Relaxed structures: P63mc CdSe(0001)A on R-3m Ca2AsI(0001)

4 cells of CdSe(0001)A on 4 of Ca2AsI(0001), with [2-1-10] along [1-210]; the film is strained by +1.0% and +1.0% in the plane and −0.9% along its normal. The learned potential PET-MAD placed the film on the substrate, for up to three pairs of terminations. DFT then relaxed up to 6 Å on each side of the interface, with the rest of the substrate held and the rest of the film rigid, and the same atoms of each slab alone.

The interface (12 As, 24 Ca, 28 Cd, 12 I and 28 Se atoms), relaxed in r2SCAN+rVV10:
104
Lattice="-8.7439 0 0 4.372 -7.5725 0 0 0 60.48" pbc="T T F"
I 2.058 -6.387 6.973
I -0.128 -2.601 6.973
Ca 2.035 -3.876 8.987
Ca -0.151 -0.089 8.987
Ca 0.115 -7.511 9.179
Ca -2.071 -3.725 9.179
As -4.374 -5.052 10.407
As -6.56 -1.265 10.407
As -0.004 -5.055 10.666
As -2.19 -1.269 10.666
Ca -2.244 -6.346 11.932
Ca -4.43 -2.56 11.932
Ca 2.237 -6.284 12.014
Ca 0.051 -2.498 12.014
I -2.186 -3.786 14.223
I 2.186 -3.786 14.223
I -4.372 0 14.223
I 0 0 14.223
Ca -4.372 -5.048 16.482
Ca 0 -5.048 16.482
Ca -6.558 -1.262 16.482
Ca -2.186 -1.262 16.482
As -2.186 -6.31 17.925
As 2.186 -6.31 17.925
As -4.372 -2.524 17.925
As 0 -2.524 17.925
Ca -2.186 -3.786 19.368
Ca 2.186 -3.786 19.368
Ca -4.372 0 19.368
Ca 0 0 19.368
I -4.372 -5.048 21.627
I 0 -5.048 21.627
I -6.558 -1.262 21.627
I -2.186 -1.262 21.627
Ca -2.162 -6.291 23.843
Ca 2.172 -6.251 23.89
Ca 0.039 -2.564 23.894
Ca -4.4 -2.541 23.919
As -4.37 -7.568 25.201
As -2.188 -3.774 25.308
As -4.364 -0.003 25.305
As -6.544 -3.775 25.457
Ca -2.122 -1.224 26.669
Ca -4.279 -5.165 26.795
Ca -6.618 -1.116 26.799
Ca -0.1 -5.099 26.884
Se -2.208 -6.319 28.591
I 2.18 -6.347 28.878
I -0.037 -2.505 28.879
Cd -2.157 -6.278 31.089
Cd 2.136 -6.243 31.704
Cd 0.013 -2.578 31.707
Cd -4.447 -2.55 32.258
Se -4.31 -5.126 32.401
Se -0.105 -5.095 32.433
Se -6.612 -1.152 32.403
Se -2.193 -1.25 32.432
Cd -4.377 -5.076 35.072
Cd -0.023 -5.057 35.079
Cd -2.186 -1.257 35.094
Cd -6.589 -1.245 35.073
Se -2.202 -6.312 35.906
Se 2.17 -6.312 35.906
Se -4.388 -2.526 35.906
Se -0.016 -2.526 35.906
Cd -2.202 -6.312 38.564
Cd 2.17 -6.312 38.564
Cd -4.388 -2.526 38.564
Cd -0.016 -2.526 38.564
Se -4.388 -5.05 39.399
Se -0.015 -5.05 39.399
Se -6.573 -1.264 39.399
Se -2.201 -1.264 39.399
Cd -4.387 -5.05 42.057
Cd -0.015 -5.05 42.057
Cd -6.573 -1.264 42.057
Cd -2.201 -1.264 42.057
Se -2.202 -6.312 42.892
Se 2.17 -6.312 42.892
Se -4.388 -2.526 42.892
Se -0.016 -2.526 42.892
Cd -2.202 -6.312 45.549
Cd 2.17 -6.312 45.549
Cd -4.388 -2.526 45.549
Cd -0.016 -2.526 45.549
Se -4.388 -5.05 46.385
Se -0.015 -5.05 46.385
Se -6.573 -1.264 46.385
Se -2.201 -1.264 46.385
Cd -4.389 -5.049 49.037
Cd -0.007 -5.047 49.036
Cd -6.57 -1.261 49.044
Cd -2.199 -1.254 49.037
Se 2.173 -6.307 49.827
Se -2.198 -6.308 49.888
Se -4.385 -2.523 49.894
Se -0.014 -2.521 49.894
Cd 2.174 -6.3 52.49
Cd -2.198 -5.787 52.479
Cd -3.931 -2.779 52.486
Cd -0.466 -2.78 52.489
Se -4.434 -5.074 53.539
Se 0.038 -5.076 53.541
Se -2.2 -1.192 53.538

The strained slab of P63mc CdSe(0001)A alone (28 Cd and 28 Se atoms), relaxed in r2SCAN+rVV10:
56
Lattice="-8.7439 0 0 4.372 -7.5725 0 0 0 38.4" pbc="T T F"
Se -0.102 -7.51 7.914
Cd -2.054 -6.383 9.458
Cd 1.847 -6.388 9.476
Cd -4.472 -2.187 9.475
Se -4.457 -4.997 10.062
Cd -0.09 -2.468 10.577
Se -0.097 -4.997 10.676
Se -6.648 -1.198 10.676
Se -2.281 -1.205 10.672
Cd -4.385 -5.043 12.859
Cd -0.008 -5.079 13.297
Cd -6.538 -1.244 13.297
Cd -2.223 -1.244 13.296
Se -2.196 -6.307 14.034
Se 2.176 -6.307 14.034
Se -4.382 -2.521 14.034
Se -0.01 -2.521 14.034
Cd -2.196 -6.307 16.691
Cd 2.176 -6.307 16.691
Cd -4.382 -2.521 16.691
Cd -0.01 -2.521 16.691
Se -4.382 -5.045 17.527
Se -0.01 -5.045 17.527
Se -6.568 -1.259 17.527
Se -2.196 -1.259 17.527
Cd -4.382 -5.045 20.184
Cd -0.01 -5.045 20.184
Cd -6.568 -1.259 20.184
Cd -2.196 -1.259 20.184
Se -2.196 -6.307 21.02
Se 2.176 -6.307 21.02
Se -4.382 -2.521 21.02
Se -0.01 -2.521 21.02
Cd -2.196 -6.307 23.677
Cd 2.176 -6.307 23.677
Cd -4.382 -2.521 23.677
Cd -0.01 -2.521 23.677
Se -4.382 -5.045 24.512
Se -0.01 -5.045 24.512
Se -6.568 -1.259 24.512
Se -2.196 -1.259 24.512
Cd -4.384 -5.044 27.165
Cd -0.001 -5.042 27.164
Cd -6.565 -1.256 27.172
Cd -2.194 -1.249 27.165
Se -2.193 -6.303 28.016
Se 2.178 -6.302 27.955
Se -4.38 -2.518 28.021
Se -0.009 -2.516 28.022
Cd 2.179 -6.295 30.618
Cd -2.193 -5.782 30.607
Cd -3.925 -2.774 30.614
Cd -0.461 -2.775 30.616
Se -4.429 -5.069 31.667
Se 0.043 -5.071 31.668
Se -2.195 -1.187 31.665
